Relaxed structures: P63/mmc Ti3Al(0001) on P-4m2 InGaP2(100) [zincblende (110)]

4 cells of Ti3Al(0001) on 5 of InGaP2(100), with [11-20] along [001]; the film is strained by +0.2% and −0.5% in the plane and +0.2% along its normal. The learned potential PET-MAD placed the film on the substrate, for up to three pairs of terminations. DFT then relaxed up to 6 Å on each side of the interface, with the rest of the substrate held and the rest of the film rigid, and the same atoms of each slab alone.

The strained slab of P63/mmc Ti3Al(0001) alone (20 Al and 60 Ti atoms), relaxed in r2SCAN+rVV10:
80
Lattice="0 5.7092 0 -19.9233 0 0 0 0 22.4" pbc="T T F"
Al -19.701 1.43 6.534
Al -9.74 1.431 6.534
Al -14.72 4.286 6.534
Al -4.759 4.287 6.535
Ti -17.187 0.044 6.642
Ti -7.226 0.044 6.641
Ti -14.784 1.433 6.641
Ti -4.822 1.434 6.641
Ti -17.188 2.82 6.642
Ti -7.227 2.82 6.642
Ti -12.207 2.898 6.642
Ti -2.246 2.897 6.642
Ti -19.765 4.285 6.64
Ti -9.802 4.286 6.641
Ti -12.207 5.674 6.642
Ti -2.245 5.674 6.641
Ti -18.878 0.022 8.855
Ti -8.916 0.023 8.855
Al -16.381 1.433 8.903
Ti -11.357 1.432 8.855
Al -6.419 1.433 8.903
Ti -1.396 1.432 8.855
Ti -18.88 2.838 8.855
Ti -8.919 2.838 8.855
Ti -13.897 2.878 8.855
Ti -3.936 2.878 8.856
Ti -16.338 4.287 8.855
Al -11.399 4.287 8.903
Ti -6.376 4.287 8.855
Al -1.438 4.287 8.902
Ti -13.899 5.693 8.855
Ti -3.937 5.694 8.855
Ti -17.194 0.033 11.199
Ti -7.232 0.033 11.199
Al -19.704 1.428 11.199
Ti -14.761 1.428 11.197
Al -9.742 1.428 11.199
Ti -4.799 1.428 11.197
Ti -17.204 2.837 11.199
Ti -7.242 2.837 11.199
Ti -12.213 2.888 11.199
Ti -2.251 2.888 11.199
Ti -19.742 4.283 11.197
Al -14.723 4.283 11.199
Ti -9.78 4.283 11.197
Al -4.762 4.283 11.199
Ti -12.223 5.692 11.199
Ti -2.261 5.692 11.199
Ti -18.877 0.021 13.541
Ti -8.915 0.021 13.541
Al -16.381 1.431 13.486
Ti -11.365 1.429 13.538
Al -6.42 1.431 13.486
Ti -1.403 1.429 13.538
Ti -18.879 2.839 13.542
Ti -8.917 2.839 13.542
Ti -13.896 2.876 13.541
Ti -3.935 2.876 13.541
Ti -16.346 4.284 13.538
Al -11.4 4.286 13.486
Ti -6.384 4.284 13.538
Al -1.439 4.286 13.486
Ti -13.898 5.694 13.542
Ti -3.937 5.694 13.542
Ti -17.168 0.081 15.769
Ti -7.206 0.081 15.769
Ti -14.831 1.428 15.772
Ti -4.87 1.428 15.772
Ti -17.166 2.772 15.769
Ti -7.204 2.772 15.769
Ti -12.187 2.936 15.769
Ti -2.225 2.936 15.769
Ti -19.812 4.283 15.772
Ti -9.851 4.283 15.772
Ti -12.185 5.627 15.769
Ti -2.224 5.627 15.769
Al -19.706 1.427 15.875
Al -9.744 1.427 15.875
Al -14.725 4.282 15.875
Al -4.763 4.282 15.875

The interface (20 Al, 30 Ga, 30 In, 60 P and 60 Ti atoms), relaxed in r2SCAN+rVV10:
200
Lattice="0 5.7092 0 -19.9233 0 0 0 0 48" pbc="T T F"
P -15.943 1.449 7.152
P -11.959 1.449 7.152
P -7.974 1.449 7.152
P -3.989 1.449 7.152
P -0.005 1.449 7.152
Ga -17.934 2.497 7.846
Ga -13.95 2.497 7.846
Ga -9.965 2.497 7.846
Ga -5.981 2.497 7.846
Ga -1.996 2.497 7.846
In -15.937 0.016 9.289
In -11.952 0.016 9.289
In -7.968 0.016 9.289
In -3.983 0.016 9.289
In 0.002 0.016 9.289
P -17.931 4.179 9.464
P -13.946 4.179 9.464
P -9.962 4.179 9.464
P -5.977 4.179 9.464
P -1.992 4.179 9.464
P -15.937 1.523 11.373
P -11.952 1.523 11.373
P -7.968 1.523 11.373
P -3.983 1.523 11.373
P 0.002 1.523 11.373
Ga -17.929 2.837 11.437
Ga -13.944 2.837 11.437
Ga -9.959 2.837 11.437
Ga -5.975 2.837 11.437
Ga -1.99 2.837 11.437
In -15.939 0 13.396
In -11.954 0 13.396
In -7.969 0 13.396
In -3.985 0 13.396
In 0 0 13.396
P -17.931 4.161 13.396
P -13.946 4.161 13.396
P -9.962 4.161 13.396
P -5.977 4.161 13.396
P -1.992 4.161 13.396
P -15.939 1.548 15.388
P -11.954 1.548 15.388
P -7.969 1.548 15.388
P -3.985 1.548 15.388
P 0 1.548 15.388
Ga -17.931 2.855 15.388
Ga -13.946 2.855 15.388
Ga -9.962 2.855 15.388
Ga -5.977 2.855 15.388
Ga -1.992 2.855 15.388
In -15.939 0 17.38
In -11.954 0 17.38
In -7.969 0 17.38
In -3.985 0 17.38
In 0 0 17.38
P -17.931 4.161 17.38
P -13.946 4.161 17.38
P -9.962 4.161 17.38
P -5.977 4.161 17.38
P -1.992 4.161 17.38
P -15.939 1.548 19.373
P -11.954 1.548 19.373
P -7.969 1.548 19.373
P -3.985 1.548 19.373
P 0 1.548 19.373
Ga -17.931 2.855 19.373
Ga -13.946 2.855 19.373
Ga -9.962 2.855 19.373
Ga -5.977 2.855 19.373
Ga -1.992 2.855 19.373
In -15.939 0 21.365
In -11.954 0 21.365
In -7.969 0 21.365
In -3.985 0 21.365
In 0 0 21.365
P -17.931 4.161 21.365
P -13.946 4.161 21.365
P -9.962 4.161 21.365
P -5.977 4.161 21.365
P -1.992 4.161 21.365
P -15.939 1.548 23.358
P -11.954 1.548 23.358
P -7.969 1.548 23.358
P -3.985 1.548 23.358
P 0 1.548 23.358
Ga -17.931 2.855 23.358
Ga -13.946 2.855 23.358
Ga -9.962 2.855 23.358
Ga -5.977 2.855 23.358
Ga -1.992 2.855 23.358
P -17.905 4.251 25.33
In -7.972 5.604 25.253
In -11.928 5.67 25.313
In -3.957 5.671 25.304
In -15.877 0.049 25.388
In -19.92 0.061 25.382
P -9.951 4.084 25.392
P -5.957 4.134 25.354
P -13.925 4.154 25.387
P -1.95 4.184 25.366
P -3.932 1.623 27.179
P -7.931 1.32 27.28
P -11.921 1.528 27.274
P -19.92 1.729 27.302
P -15.886 1.733 27.302
Ga -6.025 2.739 27.284
Ga -9.876 2.718 27.386
Ga -17.906 3.022 27.352
Ga -13.836 2.972 27.488
Ga -2.02 3.013 27.453
In -11.445 0.147 29.289
In -4.118 0.43 29.312
In -7.201 0.2 29.41
In -19.716 0.462 29.402
In -16.064 0.455 29.393
P -17.909 4.162 29.463
P -6.164 3.174 29.626
P -2.067 4.165 29.63
P -13.805 4.324 29.56
P -9.809 3.273 29.687
Ti -8.001 3.16 31.448
Ti -5.475 1.619 31.527
Al -13 2.999 31.541
Ti -15.471 4.425 31.473
Ti -0.399 4.408 31.484
Ti -5.496 4.588 31.503
Ti -2.867 0.077 31.646
Ti -13.097 0.164 31.572
Ti -10.441 1.739 31.569
Ti -17.926 2.938 31.608
Al -2.95 2.927 31.558
Ti -10.439 4.575 31.605
Al -17.906 0.186 31.73
Ti -0.411 1.648 31.819
Al -8.03 0.302 31.862
Ti -15.47 1.576 31.864
Ti -12.125 1.621 33.837
Ti -4.569 3.107 33.819
Ti -19.559 0.158 33.915
Al -14.583 0.161 33.937
Al -4.623 0.225 33.867
Ti -17.16 1.619 33.941
Ti -2.156 1.646 33.896
Ti -7.105 1.685 33.908
Al -19.541 3.08 33.945
Ti -14.531 3.078 33.873
Al -9.597 3.088 33.878
Ti -12.116 4.428 33.857
Ti -2.088 4.412 33.862
Ti -17.032 4.488 33.864
Ti -7.101 4.534 33.899
Ti -9.622 0.235 33.951
Al -17.91 0.199 36.209
Ti -12.966 0.199 36.207
Al -7.948 0.199 36.209
Ti -3.005 0.199 36.207
Ti -15.409 1.608 36.209
Ti -5.447 1.608 36.209
Ti -10.418 1.659 36.209
Ti -0.456 1.659 36.209
Ti -17.947 3.054 36.207
Al -12.929 3.054 36.209
Ti -7.986 3.054 36.207
Al -2.967 3.054 36.209
Ti -15.399 4.513 36.209
Ti -10.428 4.463 36.209
Ti -5.437 4.513 36.209
Ti -0.467 4.463 36.209
Ti -19.532 0.2 38.548
Al -14.586 0.202 38.495
Ti -9.57 0.2 38.548
Al -4.625 0.202 38.495
Al -19.567 3.057 38.495
Ti -14.551 3.055 38.548
Al -9.606 3.057 38.495
Ti -4.59 3.055 38.548
Ti -17.084 1.61 38.551
Ti -12.102 1.647 38.551
Ti -7.123 1.61 38.551
Ti -2.14 1.647 38.551
Ti -17.082 4.502 38.551
Ti -12.104 4.465 38.551
Ti -7.121 4.502 38.551
Ti -2.142 4.465 38.551
Ti -13.037 0.199 40.782
Ti -3.075 0.199 40.782
Ti -15.371 1.543 40.779
Ti -5.41 1.543 40.779
Ti -10.392 1.707 40.779
Ti -0.431 1.707 40.779
Ti -18.017 3.054 40.782
Ti -8.056 3.054 40.782
Ti -10.39 4.398 40.779
Ti -0.429 4.398 40.779
Ti -15.373 4.561 40.779
Ti -5.412 4.561 40.779
Al -17.911 0.198 40.885
Al -7.95 0.198 40.885
Al -12.93 3.053 40.885
Al -2.969 3.053 40.885
